Relaxed point defects in In2S2Se (I41/amd)

Each is one defect in a periodic cell, named by the atoms that it adds and removes. Nearby atoms may have rearranged, and its site needn't be the most stable one. Unless it was free, the lattice is the bulk crystal's, which may come from another functional.

One S vacancy (In32S31Se16, charge +2), relaxed in r2SCAN:
79
Lattice="-7.7374 -7.7374 0 7.7374 -7.7374 0 -3.8687 -3.8687 16.4667" pbc="T T T"
S 1.896 -13.56 0.037
In -0.006 -11.603 0.018
In 0.003 -7.745 0.032
S -1.886 -13.57 0.056
S -1.854 -5.774 0.078
S 1.857 -5.782 0.093
In -3.865 -9.67 1.466
In 3.872 -9.672 1.462
Se -7.724 -7.773 2.647
In -1.82 -13.58 2.705
In 1.836 -13.568 2.686
Se 0.003 -11.626 2.663
Se -0.003 -7.751 2.678
In -1.861 -5.835 2.746
S -3.839 -11.773 2.818
In 1.859 -5.837 2.753
S -3.894 -4.033 2.821
Se 0 -3.865 2.765
S -3.873 -7.595 2.896
S 3.88 -7.599 2.9
S -2.105 -13.572 5.393
In -3.854 -11.539 5.433
In 3.845 -11.542 5.44
S -5.637 -5.832 5.389
S -2.062 -5.689 5.354
S 2.063 -5.695 5.355
Se -5.813 -9.701 5.588
In -3.777 -7.723 5.568
In 3.774 -7.734 5.571
In 0 -4.031 5.59
Se -1.932 -1.968 5.592
Se -1.911 -9.635 5.672
Se 1.898 -9.64 5.668
In 0.001 -13.615 6.763
S -3.963 -11.683 8.169
S -7.74 -11.539 8.165
S -3.861 -7.864 8.185
S 3.85 -7.863 8.189
S -3.782 -3.946 8.173
S -0.003 -11.615 8.281
In -2.108 -9.975 8.257
In 2.1 -9.977 8.256
In -9.615 -9.717 8.275
In -5.87 -9.719 8.272
S -7.741 -7.807 8.31
In -3.872 -13.64 9.728
In -3.867 -5.906 9.727
Se -1.925 -9.655 10.825
Se 1.917 -9.662 10.827
Se -9.691 -9.709 10.914
Se -5.781 -9.71 10.911
In -0.01 -11.56 10.968
In -7.735 -11.519 10.974
In -7.737 -7.872 10.997
S -6.012 -13.592 11.065
S -1.772 -13.565 11.098
S 1.763 -13.557 11.086
S -1.715 -5.854 11.051
In -0.001 -7.875 11.193
S 0.009 -15.307 13.632
S -7.734 -11.784 13.633
S -0.004 -11.768 13.619
S 0 -7.581 13.709
Se -3.884 -15.468 13.834
In -5.685 -13.504 13.775
In -2.034 -13.543 13.781
Se -3.849 -11.583 13.833
Se 3.858 -11.601 13.806
Se -3.853 -7.743 13.751
In -5.702 -5.811 13.764
In -2.042 -5.781 13.764
In -7.715 -9.665 15.019
In -0.016 -9.708 15.06
S -5.753 -13.524 16.431
S -1.978 -13.533 16.429
In -3.864 -7.75 16.388
S -5.725 -5.84 16.438
S -2.006 -5.839 16.441
In -3.858 -3.879 16.462

One S vacancy (In32S31Se16, charge -2), relaxed in r2SCAN:
79
Lattice="-7.7374 -7.7374 0 7.7374 -7.7374 0 -3.8687 -3.8687 16.4667" pbc="T T T"
In 0.175 -11.632 0.025
In -0.034 -7.705 0.019
S -1.843 -1.908 0.046
S -1.789 -13.504 0.071
In -7.533 -7.676 0.062
S -5.765 -5.798 0.11
S -1.839 -5.809 0.085
S 1.901 -5.778 0.122
In -0.004 -3.925 0.058
In -3.819 -9.632 1.443
In 3.846 -9.662 1.494
In -1.791 -13.505 2.702
In 1.846 -13.529 2.707
Se 0.036 -11.555 2.692
Se 0.062 -7.79 2.673
Se -7.735 -7.75 2.698
In -1.786 -5.828 2.672
Se 0.031 -3.851 2.721
S -3.839 -11.768 2.823
In 1.84 -5.809 2.759
S -3.833 -7.577 2.871
S 3.896 -7.561 2.857
S -3.838 -4.03 2.861
S -2.112 -13.566 5.372
S -5.629 -5.833 5.37
S -2.097 -5.838 5.356
S 2.104 -5.834 5.403
In -3.862 -11.507 5.467
In 3.864 -11.512 5.528
Se -5.828 -9.704 5.503
Se -1.865 -9.739 5.549
Se 1.883 -9.704 5.541
In 3.844 -7.887 5.525
Se -1.9 -1.937 5.535
In -3.837 -7.894 5.551
In -0.002 -13.525 6.729
In -0.034 -5.857 6.777
S -3.889 -11.572 8.1
S -3.855 -7.839 8.136
S -3.867 -3.904 8.123
In 1.972 -9.841 8.207
In -5.738 -9.666 8.167
In -1.953 -9.639 8.2
S 3.843 -7.883 8.154
S -7.749 -7.829 8.198
In -1.981 -2.142 8.169
S -7.7 -11.608 8.277
S -0.008 -11.644 8.335
S 0.046 -7.857 8.272
In -4.026 -13.57 9.535
In -4.373 -5.877 10.102
In -7.922 -7.99 10.716
Se -9.77 -9.779 10.85
Se -5.872 -9.704 10.833
S -2.012 -13.521 10.897
Se 1.848 -9.862 10.881
Se -2.026 -9.662 10.86
In -7.76 -11.642 11.011
In -0.036 -7.867 10.95
S -5.96 -13.638 11.057
In -0.205 -11.573 11.053
S -1.72 -5.871 11.053
S 0.441 -14.044 12.392
In -1.968 -13.342 13.626
S -7.675 -11.82 13.634
S 0.08 -7.571 13.635
In -5.681 -13.508 13.746
In -1.912 -5.765 13.673
Se -3.692 -15.375 13.817
Se -3.879 -11.526 13.821
S -0.02 -11.507 13.77
Se 3.964 -11.502 13.842
Se -3.846 -7.636 13.862
In -5.573 -5.598 13.998
In -7.674 -9.179 14.59
In 0.031 -9.505 15.155
S -5.683 -13.577 16.425
S -1.899 -13.52 16.354
S -1.937 -5.826 16.418

One S vacancy (In32S31Se16, charge +1, atomic moments summing to 0.7 μB), relaxed in r2SCAN:
79
Lattice="-7.7374 -7.7374 0 7.7374 -7.7374 0 -3.8687 -3.8687 16.4667" pbc="T T T"
S 1.889 -13.555 0.034
In -0.004 -11.61 0.01
In 0.002 -7.745 0.023
In 0.011 -0.015 0.001
S -1.876 -13.568 0.057
S -1.875 -5.798 0.066
S 1.875 -5.802 0.083
In 3.872 -9.665 1.447
In -3.863 -9.662 1.451
Se -7.725 -7.774 2.649
In -1.821 -13.576 2.714
In 1.836 -13.565 2.696
Se 0.003 -11.622 2.656
Se -0.003 -7.758 2.664
In -1.861 -5.834 2.743
Se 0.005 -3.871 2.699
S -3.839 -11.764 2.811
In 1.861 -5.839 2.752
S -3.893 -4.026 2.812
S -3.87 -7.593 2.863
S 3.879 -7.599 2.868
S -2.093 -13.555 5.386
In 3.849 -11.556 5.446
In -3.856 -11.548 5.441
S -5.649 -5.819 5.384
S -2.087 -5.73 5.351
S 2.083 -5.727 5.352
Se -5.789 -9.671 5.588
Se 5.776 -9.673 5.598
In -3.767 -7.753 5.557
In 3.761 -7.754 5.562
In -0.008 -4.033 5.608
Se -1.883 -9.686 5.678
Se 1.879 -9.689 5.677
In -0.001 -13.573 6.745
S -3.971 -11.688 8.19
S -7.742 -11.527 8.239
S -3.854 -7.862 8.2
S 3.837 -7.869 8.205
S -3.778 -3.949 8.193
S -0.008 -11.617 8.318
In -2.116 -9.977 8.26
In 2.096 -9.985 8.261
In -9.615 -9.701 8.281
In -5.873 -9.7 8.271
S -7.743 -7.777 8.303
In -3.876 -13.659 9.741
In -3.863 -5.921 9.743
Se -1.924 -9.645 10.832
Se 1.918 -9.646 10.834
Se -1.961 -17.412 10.925
Se -5.776 -9.673 10.915
In -7.735 -11.494 10.951
In -0.007 -11.546 10.982
In -7.738 -7.853 10.985
S -6.01 -13.587 11.075
S -1.773 -13.55 11.103
S 1.766 -13.55 11.095
S -1.719 -5.849 11.064
In -0.001 -7.863 11.192
S 0.005 -15.313 13.635
S -7.731 -11.786 13.617
S -0.003 -11.776 13.622
S 0.007 -7.589 13.711
Se -3.883 -15.479 13.821
In -2.037 -13.551 13.777
In -5.68 -13.506 13.77
Se -3.846 -11.582 13.824
Se 3.856 -11.603 13.81
Se -3.846 -7.742 13.774
In -5.701 -5.819 13.764
In -2.038 -5.779 13.762
In -7.725 -9.68 15.015
In -0.005 -9.722 15.063
S -5.748 -13.534 16.421
S -1.985 -13.541 16.421
In -3.862 -7.76 16.419
S -5.733 -5.831 16.423
S -1.993 -5.824 16.423

One Se vacancy (In32S32Se15, charge +2), loosely relaxed in r2SCAN:
79
Lattice="-7.7374 -7.7374 0 7.7374 -7.7374 0 -3.8687 -3.8687 16.4667" pbc="T T T"
In 0.003 -11.586 0.002
In -0.001 -3.883 0.01
S -1.833 -13.604 0.1
S 1.833 -13.609 0.099
S -1.914 -5.802 0.08
S 1.914 -5.8 0.076
In -3.924 -9.579 1.394
In 3.922 -9.577 1.395
Se 0.005 -7.802 2.645
In -2.121 -13.314 2.703
In 2.129 -13.311 2.701
Se 0.004 -11.804 2.673
In 1.802 -5.827 2.744
Se 0.002 -3.861 2.651
S -3.985 -11.646 2.846
In -1.793 -5.833 2.751
S -3.746 -3.908 2.846
S -3.931 -7.534 2.859
S 3.937 -7.534 2.86
S -2.104 -13.543 5.334
S -5.629 -5.805 5.334
S -2.113 -5.816 5.379
S 2.116 -5.816 5.375
In -3.905 -11.498 5.603
In 3.909 -11.496 5.602
Se -5.845 -9.667 5.611
Se -1.942 -9.686 5.585
Se 1.942 -9.687 5.579
In -3.888 -7.85 5.576
In 3.884 -7.846 5.58
Se -1.891 -1.923 5.604
In 0.001 -13.537 6.752
In 0.003 -5.809 6.774
S -3.866 -11.569 8.22
S 3.877 -11.571 8.217
In -9.649 -9.669 8.248
In -1.92 -9.679 8.242
In 1.937 -9.679 8.237
S -3.866 -7.796 8.203
S 3.872 -7.789 8.211
S -7.728 -11.573 8.284
S 0.006 -11.569 8.263
In -5.809 -9.67 8.262
S -7.736 -7.77 8.273
S 0.012 -7.798 8.266
In -3.872 -13.552 9.732
In -3.868 -5.824 9.717
In -7.732 -11.521 10.939
In -0.001 -11.519 10.929
Se -9.687 -9.688 10.886
Se -5.789 -9.685 10.905
Se -1.949 -9.692 10.89
Se 1.957 -9.691 10.884
In -7.749 -7.863 10.939
In 0.012 -7.874 10.935
S -5.978 -13.565 11.113
S -1.762 -13.558 11.113
S 1.737 -13.578 11.068
S -1.736 -5.845 11.066
Se -3.872 -3.887 13.523
S -7.76 -11.811 13.634
S 0.011 -11.809 13.63
S -0.017 -15.342 13.657
S 0.01 -7.609 13.654
In -5.72 -5.858 13.699
In -2.028 -5.861 13.692
In -5.712 -13.56 13.76
In -2.038 -13.554 13.754
Se -3.877 -11.614 13.838
Se -3.875 -7.774 13.842
Se -3.873 -15.514 13.851
In -7.731 -9.72 15
In -0.005 -9.721 14.999
In 3.866 -11.518 16.053
S -1.97 -13.563 16.449
S -5.646 -5.691 16.432
S -2.092 -5.691 16.426
S -5.768 -13.562 16.45
In -3.869 -11.596 16.463

One Se vacancy (In32S32Se15, charge -2), loosely relaxed in r2SCAN:
79
Lattice="-7.7374 -7.7374 0 7.7374 -7.7374 0 -3.8687 -3.8687 16.4667" pbc="T T T"
S -1.901 -5.82 0.034
In 0.013 -3.88 0.012
S 1.924 -13.496 0.078
S -5.804 -9.712 0.104
S 1.829 -5.838 0.091
In -0.079 -15.526 0.535
In 3.859 -9.698 1.433
In -3.727 -9.748 1.521
In -1.855 -13.691 2.488
Se -0.101 -11.678 2.59
Se -0.052 -7.79 2.645
In 1.94 -13.363 2.669
In -1.876 -5.842 2.694
Se -0.053 -3.874 2.679
S -3.86 -11.896 2.847
S -3.961 -7.576 2.829
S 3.876 -7.626 2.837
In 1.792 -5.822 2.765
S -3.834 -3.993 2.897
S -2.037 -13.619 5.309
S -5.666 -5.824 5.373
S -2.109 -5.831 5.399
S 2.113 -5.845 5.406
In -3.821 -11.563 5.459
Se -1.923 -9.687 5.533
In -3.886 -7.861 5.47
In 3.92 -7.867 5.499
In 3.883 -11.537 5.57
Se -5.807 -9.722 5.566
Se 1.94 -9.686 5.592
Se -1.894 -1.968 5.587
In -0.001 -13.551 6.784
In 0.006 -5.798 6.78
S -3.85 -11.579 8.135
S 3.874 -11.54 8.202
In -5.8 -9.697 8.215
In -1.949 -9.674 8.212
In 1.921 -9.651 8.238
S -3.873 -7.791 8.151
S 3.884 -7.794 8.168
In -1.924 -17.392 8.259
S -7.752 -11.551 8.299
S -0.013 -11.544 8.273
S -7.723 -7.799 8.295
S -0.028 -7.789 8.284
In -3.863 -13.54 9.676
In -3.869 -5.813 9.685
Se -1.935 -17.375 10.925
In -0.019 -11.492 10.949
Se -5.778 -9.676 10.863
Se -1.976 -9.665 10.885
Se 1.912 -9.634 10.882
S -5.972 -13.524 11.027
S -1.76 -13.527 11.047
In -7.76 -11.494 10.978
In -7.703 -7.811 10.971
In -0.067 -7.798 10.957
S 1.797 -13.505 11.094
S -1.808 -5.759 11.108
S 0.088 -15.23 13.602
S 0.02 -11.755 13.593
S -7.678 -11.748 13.615
S -0.011 -7.477 13.576
Se -3.793 -15.476 13.71
In -5.636 -13.527 13.662
In -1.97 -13.522 13.761
Se -3.798 -11.575 13.776
Se -3.799 -7.701 13.828
In -5.61 -5.704 13.776
In -2.002 -5.7 13.909
Se 3.926 -11.545 14.126
In -0.177 -9.595 14.897
In -7.779 -9.612 14.96
S -5.72 -13.561 16.318
In -3.912 -15.559 16.356
S -2.014 -13.57 16.424
In -3.901 -11.626 16.437
S 1.811 -9.57 16.365
S -5.795 -5.89 16.43

One In vacancy (In31S32Se16, charge -3), loosely relaxed in r2SCAN:
79
Lattice="-7.7374 -7.7374 0 7.7374 -7.7374 0 -3.8687 -3.8687 16.4667" pbc="T T T"
In -0.006 -15.451 0.016
In 0.01 -11.631 0.015
S -1.887 -5.806 0.014
S 1.895 -5.806 0.012
S -1.9 -13.54 0.076
S 1.906 -13.544 0.072
In -3.866 -9.673 1.434
In 3.873 -9.671 1.437
Se 0.007 -11.603 2.645
Se -7.733 -7.744 2.645
Se 0.008 -7.739 2.605
Se 0.003 -3.871 2.602
In -1.848 -5.807 2.712
In 1.859 -5.803 2.71
In 1.862 -13.542 2.844
S -3.885 -11.75 2.801
S -3.841 -7.597 2.8
S 3.854 -7.596 2.803
S -3.843 -4.012 2.799
In -1.849 -13.543 2.854
S -2.197 -13.541 5.375
S -5.536 -5.804 5.368
S -2.044 -5.804 5.354
S 2.049 -5.803 5.355
In -3.813 -11.557 5.542
In 3.817 -11.557 5.541
In -3.922 -7.789 5.538
In 3.922 -7.788 5.545
Se -5.786 -9.733 5.585
Se -1.952 -9.613 5.589
Se 1.952 -9.615 5.587
Se -1.952 -1.994 5.591
In 0.002 -5.803 6.756
S -3.903 -11.541 8.223
S 3.898 -11.543 8.223
In 1.864 -9.755 8.247
In -1.873 -9.75 8.249
In -5.87 -9.593 8.245
S -3.841 -7.802 8.22
S 3.833 -7.803 8.223
In -1.871 -17.328 8.251
S -7.736 -11.586 8.294
S -0.005 -11.513 8.305
S -7.737 -7.833 8.306
S -0.002 -7.759 8.292
In -3.844 -13.54 9.676
In -3.891 -5.806 9.677
In -0.003 -11.47 10.83
In -7.733 -7.879 10.831
In -7.735 -11.509 10.927
Se -9.697 -9.712 10.934
Se -5.774 -9.713 10.932
Se -1.962 -9.636 10.934
Se 1.959 -9.637 10.934
In -0.001 -7.839 10.927
S -5.962 -13.545 11.097
S -1.768 -13.546 11.087
S 1.768 -13.541 11.087
S -1.774 -5.802 11.097
S 0.004 -15.32 13.586
S -7.735 -11.776 13.631
S -0.002 -11.766 13.586
S 0.002 -7.573 13.629
In -5.706 -13.558 13.739
In -2.015 -13.558 13.714
In -5.72 -5.79 13.713
In -2.027 -5.79 13.738
Se -3.864 -15.496 13.833
Se -3.862 -11.618 13.805
Se 3.868 -11.591 13.833
Se -3.871 -7.729 13.801
In -7.756 -9.659 14.991
In 0.03 -9.691 14.991
S -5.746 -13.551 16.399
S -1.972 -13.551 16.383
In -3.857 -11.612 16.442
In -3.874 -7.738 16.438
S -5.76 -5.797 16.383
S -1.986 -5.797 16.397

One interstitial S atom (In32S33Se16, charge -2), loosely relaxed in r2SCAN:
81
Lattice="-7.7374 -7.7374 0 7.7374 -7.7374 0 -3.8687 -3.8687 16.4667" pbc="T T T"
S 1.831 -13.538 0.027
S 1.843 -5.854 0.011
S -1.931 -5.836 0.039
S -4.85 -8.826 1.233
In 3.885 -9.649 1.463
In -2.506 -9.651 2.347
Se -0.069 -15.468 2.594
Se -0.04 -11.618 2.607
Se -0.062 -7.707 2.614
Se -0.031 -3.813 2.628
In -1.909 -13.575 2.677
In 1.814 -13.54 2.745
In 1.827 -5.779 2.696
In -1.866 -5.685 2.78
S -3.872 -11.906 2.865
S 3.819 -7.617 2.856
S -3.919 -3.942 2.869
S -3.833 -7.292 3.064
S -2.096 -13.548 5.419
In -3.904 -11.527 5.442
S 2.063 -5.802 5.415
In 3.846 -11.461 5.521
Se -1.976 -9.644 5.534
In 3.863 -7.809 5.517
S -5.696 -5.728 5.466
S -2.068 -5.711 5.491
Se -5.82 -9.637 5.583
Se 1.895 -9.629 5.601
Se 5.804 -9.642 5.589
In -3.898 -7.732 5.582
In -0.039 -13.52 6.816
In 0.024 -5.758 6.832
S -3.886 -11.558 8.15
In -1.947 -17.387 8.241
S 3.852 -11.515 8.199
In -5.813 -9.676 8.217
In -1.961 -9.681 8.217
In 1.913 -9.632 8.236
S -3.883 -7.76 8.202
S 3.86 -7.77 8.195
S -7.748 -11.516 8.327
S -0.023 -11.527 8.296
S -7.75 -7.782 8.295
S -0.031 -7.773 8.291
In -3.883 -13.514 9.687
In -3.904 -5.763 9.686
Se -1.96 -17.395 10.896
Se -1.99 -9.657 10.882
Se 1.919 -9.651 10.873
Se -5.782 -9.643 10.868
In -7.753 -7.827 10.944
In -0.041 -7.835 10.948
S -5.992 -13.525 11.046
S -1.771 -13.524 11.047
In -7.732 -11.461 10.992
In -0.041 -11.478 10.953
S -1.778 -5.772 11.039
S 1.734 -13.522 11.051
S 0.016 -15.314 13.592
S -7.725 -11.772 13.608
S -0.01 -11.765 13.586
S 0.006 -7.563 13.568
Se -3.774 -15.524 13.678
In -5.627 -13.591 13.676
In -2.012 -13.533 13.748
Se -3.834 -11.586 13.729
Se 3.813 -11.555 13.709
In -5.707 -5.803 13.705
In -2.065 -5.742 13.666
Se -3.873 -7.737 13.751
In -7.793 -9.683 15
In -0.057 -9.646 14.964
S -5.62 -13.626 16.27
S -2.122 -5.905 16.253
In -3.849 -15.497 16.36
S -1.956 -13.549 16.395
In -3.897 -11.672 16.394
In 3.806 -11.645 16.381
S 1.95 -9.691 16.441
In -3.954 -7.81 16.421
S -5.806 -5.836 16.352

One interstitial S atom (In32S33Se16, charge -1, atomic moments summing to 0.7 μB), loosely relaxed in r2SCAN:
81
Lattice="-7.7374 -7.7374 0 7.7374 -7.7374 0 -3.8687 -3.8687 16.4667" pbc="T T T"
S -1.915 -13.541 0.001
S 1.837 -13.537 0.025
S 1.854 -5.85 0.009
S -1.936 -5.852 0.054
S -4.878 -8.847 1.219
In 3.851 -9.645 1.451
In -2.618 -9.663 2.237
Se -0.026 -15.457 2.596
Se -0.046 -11.58 2.602
Se -0.088 -7.755 2.608
Se 0.025 -3.843 2.639
In -1.872 -13.573 2.711
In 1.831 -13.503 2.741
In 1.837 -5.828 2.684
In -1.841 -5.687 2.799
S -3.841 -11.922 2.883
S 3.824 -7.609 2.862
S -3.906 -3.933 2.873
S -3.814 -7.277 3.079
S -2.098 -13.55 5.429
S 2.068 -5.806 5.398
In -3.897 -11.528 5.464
In 3.843 -11.463 5.537
Se -1.973 -9.642 5.544
In 3.858 -7.805 5.541
S -5.694 -5.722 5.457
S -2.072 -5.707 5.494
Se -5.81 -9.638 5.58
Se 1.903 -9.629 5.61
Se 5.793 -9.64 5.607
In -3.898 -7.728 5.596
In -0.035 -13.516 6.809
In 0.021 -5.765 6.815
In -1.944 -17.384 8.247
S -3.886 -11.549 8.154
S 3.847 -11.516 8.205
In -5.824 -9.675 8.216
In -1.958 -9.673 8.219
In 1.909 -9.633 8.242
S -3.884 -7.766 8.209
S 3.855 -7.764 8.206
S -7.743 -11.528 8.316
S -0.03 -11.521 8.291
S -7.743 -7.772 8.292
S -0.037 -7.771 8.288
In -3.872 -13.508 9.692
In -3.893 -5.766 9.694
Se -1.958 -17.388 10.887
In -0.036 -11.476 10.945
Se -1.992 -9.653 10.87
Se 1.928 -9.661 10.874
Se -5.768 -9.643 10.865
In -7.737 -7.829 10.937
In -0.033 -7.844 10.944
S -5.995 -13.524 11.035
S -1.761 -13.525 11.044
In -7.724 -11.457 10.975
S -1.766 -5.777 11.036
S 1.739 -13.519 11.052
S 0 -15.311 13.591
S -7.732 -11.772 13.606
S -0.02 -11.764 13.586
S -0.002 -7.562 13.572
Se -3.797 -15.524 13.67
In -5.641 -13.59 13.661
In -2.033 -13.53 13.725
Se -3.863 -11.581 13.723
Se 3.792 -11.552 13.724
In -5.723 -5.801 13.72
In -2.076 -5.737 13.653
Se -3.884 -7.733 13.766
In -7.776 -9.68 15.002
In -0.028 -9.65 14.973
S -2.139 -5.931 16.24
S -5.599 -13.627 16.275
In -3.832 -15.495 16.353
S -1.956 -13.544 16.376
In -3.883 -11.664 16.386
In 3.78 -11.629 16.386
In -3.973 -7.825 16.43
S -5.809 -5.834 16.381

One interstitial Se atom (In32S32Se17, charge -2), loosely relaxed in r2SCAN:
81
Lattice="-7.7374 -7.7374 0 7.7374 -7.7374 0 -3.8687 -3.8687 16.4667" pbc="T T T"
S 1.831 -13.528 0.041
S -1.934 -5.838 0.033
In 3.875 -9.642 1.445
Se -4.744 -8.752 1.372
In -2.334 -9.683 2.438
Se -0.058 -15.45 2.605
Se -0.035 -11.607 2.61
Se -0.059 -7.688 2.612
Se -0.014 -3.794 2.602
In -1.908 -13.582 2.674
In 1.841 -5.755 2.675
In 1.81 -13.506 2.776
S 3.815 -7.621 2.848
In -1.846 -5.646 2.76
S -3.846 -11.91 2.864
S -3.913 -3.922 2.869
S -3.833 -7.24 3.101
S -2.099 -13.544 5.424
In -3.903 -11.527 5.44
S 2.06 -5.8 5.404
In 3.848 -11.453 5.526
Se -1.975 -9.635 5.54
In 3.856 -7.806 5.51
S -5.702 -5.716 5.489
S -2.072 -5.706 5.482
Se -5.82 -9.637 5.583
Se 1.894 -9.629 5.601
Se 5.802 -9.635 5.587
In -3.905 -7.727 5.618
In -0.052 -13.52 6.826
In 0.021 -5.758 6.824
In -1.946 -17.379 8.237
S -3.884 -11.563 8.152
S 3.852 -11.509 8.199
In -5.817 -9.695 8.217
In -1.96 -9.688 8.232
In 1.91 -9.635 8.236
S -3.884 -7.765 8.214
S 3.854 -7.773 8.19
S -7.755 -11.521 8.324
S -0.022 -11.529 8.303
S -7.747 -7.785 8.297
S -0.032 -7.771 8.283
In -3.894 -13.522 9.689
In -3.914 -5.758 9.686
Se -1.964 -17.392 10.891
Se -5.793 -9.654 10.866
Se -1.991 -9.661 10.892
Se 1.922 -9.651 10.874
In -7.755 -7.829 10.946
In -0.039 -7.838 10.94
S -6.003 -13.528 11.045
S -1.776 -13.524 11.037
S 1.723 -13.521 11.045
In -7.746 -11.467 10.997
In -0.04 -11.477 10.959
S -1.785 -5.78 11.028
S -0.004 -15.323 13.59
S -7.742 -11.788 13.612
S -0.02 -11.77 13.584
S -0.007 -7.568 13.563
Se -3.795 -15.526 13.658
In -5.647 -13.589 13.686
In -2.027 -13.543 13.73
Se -3.846 -11.593 13.724
Se 3.805 -11.573 13.707
Se -3.929 -7.767 13.697
In -5.726 -5.806 13.705
In -2.1 -5.788 13.65
In -7.802 -9.696 14.995
In -0.044 -9.651 14.96
S -2.158 -5.934 16.205
In -3.848 -15.509 16.341
S -5.601 -13.643 16.284
S -5.804 -5.834 16.35
S -1.963 -13.547 16.379
In -3.9 -11.673 16.387
S 1.964 -9.706 16.436
In -3.949 -7.815 16.375
In -3.901 -3.925 16.383
S -2.024 -9.725 16.46

One interstitial Se atom (In32S32Se17, charge -1, atomic moments summing to 0.7 μB), loosely relaxed in r2SCAN:
81
Lattice="-7.7374 -7.7374 0 7.7374 -7.7374 0 -3.8687 -3.8687 16.4667" pbc="T T T"
S 1.842 -5.869 0
S -1.925 -5.838 0.042
S 1.846 -13.542 0.05
In 3.845 -9.633 1.424
Se -4.705 -8.762 1.408
In -2.333 -9.705 2.4
Se -0.005 -15.428 2.607
Se -0.068 -11.569 2.6
Se -0.107 -7.734 2.6
Se 0.027 -3.838 2.607
In -1.893 -13.587 2.688
In 1.86 -5.79 2.667
In 1.824 -13.454 2.785
S 3.814 -7.611 2.849
In -1.847 -5.647 2.762
S -3.824 -11.908 2.862
S 3.824 -11.64 2.872
S -3.843 -7.219 3.102
S -2.108 -13.546 5.414
In -3.911 -11.528 5.447
S 2.057 -5.809 5.382
S 2.027 -13.44 5.48
In 3.848 -11.448 5.544
Se -1.982 -9.63 5.508
In 3.852 -7.81 5.532
S -2.087 -5.707 5.471
Se -5.828 -9.64 5.574
Se 1.888 -9.629 5.599
Se 5.805 -9.633 5.599
In -3.923 -7.728 5.618
In -0.063 -13.513 6.822
In 0.007 -5.761 6.807
S -3.883 -11.549 8.144
In -1.951 -17.379 8.243
S 3.847 -11.52 8.205
In -5.831 -9.69 8.212
In -1.965 -9.673 8.232
In 1.91 -9.634 8.235
S -3.886 -7.77 8.209
S 3.848 -7.759 8.197
S -7.756 -11.53 8.315
S -0.042 -11.511 8.289
S -7.75 -7.778 8.293
S -0.044 -7.778 8.271
In -3.881 -13.508 9.694
In -3.898 -5.765 9.699
Se -1.959 -17.39 10.887
Se -5.79 -9.659 10.861
Se -1.992 -9.658 10.886
Se 1.92 -9.647 10.871
In -7.744 -7.829 10.942
In -0.039 -7.838 10.938
S -6.004 -13.529 11.034
S -1.765 -13.52 11.039
In -7.745 -11.468 10.99
In -0.037 -11.473 10.952
S -1.779 -5.779 11.046
S 1.731 -13.518 11.05
S -0.007 -15.319 13.593
S -7.745 -11.782 13.617
S -0.024 -11.768 13.588
S -0.008 -7.574 13.571
Se -3.809 -15.527 13.653
In -5.66 -13.596 13.669
In -2.036 -13.541 13.713
Se -3.87 -11.601 13.716
Se 3.807 -11.575 13.729
Se -3.924 -7.76 13.71
In -5.729 -5.805 13.717
In -2.094 -5.783 13.667
In -7.781 -9.688 15.001
In -0.027 -9.656 14.974
S -2.13 -5.943 16.231
In -3.844 -15.526 16.325
S -5.599 -13.662 16.287
S -1.981 -13.554 16.369
In -3.908 -11.679 16.37
In -3.944 -7.815 16.379
S -5.796 -5.834 16.376
In -3.901 -3.926 16.39
S 1.969 -9.709 16.455

One interstitial In atom (In33S32Se16, charge +3), relaxed in r2SCAN:
81
Lattice="-7.7374 -7.7374 0 7.7374 -7.7374 0 -3.8687 -3.8687 16.4667" pbc="T T T"
S -1.874 -13.509 0.055
S 1.87 -13.509 0.051
S -1.876 -5.834 0.052
S 1.871 -5.835 0.052
In -3.862 -9.669 1.398
In 3.857 -9.673 1.396
Se 0.003 -15.437 2.642
Se 0 -11.718 2.588
Se 0.001 -7.624 2.588
Se 0 -3.906 2.641
In -1.941 -13.643 2.682
In -5.794 -5.901 2.677
In -1.942 -5.702 2.68
In 1.943 -5.701 2.679
S -3.816 -11.738 2.866
S -3.815 -7.605 2.868
S 3.816 -7.606 2.867
S -3.922 -4 2.868
In 0.002 -9.67 4.138
S -2.068 -13.475 5.37
S -2.068 -5.868 5.368
S 2.068 -5.869 5.369
S -5.668 -5.736 5.369
In -4.006 -11.614 5.554
Se -5.81 -9.671 5.599
Se -2.078 -9.672 5.639
Se 2.08 -9.671 5.641
In -4.004 -7.729 5.555
In 4.005 -7.73 5.555
In -3.733 -3.877 5.558
Se -1.926 -1.935 5.6
In 0.002 -13.533 6.836
In -0.001 -5.813 6.835
S -3.846 -11.547 8.177
S 3.853 -11.548 8.181
S -3.847 -7.795 8.179
S 3.851 -7.796 8.178
S -7.733 -11.562 8.287
S 0.007 -11.51 8.291
In -9.657 -9.67 8.261
In -5.804 -9.671 8.265
S -7.728 -7.781 8.29
S 0.003 -7.836 8.291
In -1.937 -9.671 8.383
In 1.949 -9.674 8.388
In -3.868 -13.54 9.716
In -3.869 -5.804 9.725
Se -1.953 -17.405 10.884
Se -5.779 -9.677 10.89
S -5.995 -13.544 11.048
S -1.742 -13.539 11.049
In -7.745 -11.498 10.963
In 0.01 -11.502 10.998
Se -1.955 -9.676 10.988
Se 1.96 -9.669 10.993
In -7.727 -7.848 10.966
In -0.007 -7.843 10.999
S 1.761 -13.54 11.081
S -1.761 -5.805 11.08
S -0.001 -15.306 13.623
S -7.743 -11.774 13.622
S -0.003 -11.786 13.646
S -0.004 -7.557 13.646
Se -3.874 -15.484 13.697
In -5.711 -13.537 13.694
In -2.034 -13.545 13.692
Se -3.872 -11.597 13.697
In -5.703 -5.807 13.746
In -2.043 -5.797 13.742
Se 3.862 -11.596 13.82
Se -3.87 -7.746 13.818
In -7.74 -9.672 14.985
In -0.001 -9.672 14.992
In -3.872 -15.474 16.302
In -3.872 -11.607 16.302
S -5.715 -13.538 16.4
S -2.028 -13.543 16.398
In -3.871 -7.737 16.445
S -5.753 -5.804 16.426
S -1.989 -5.803 16.424
In -3.871 -3.872 16.447
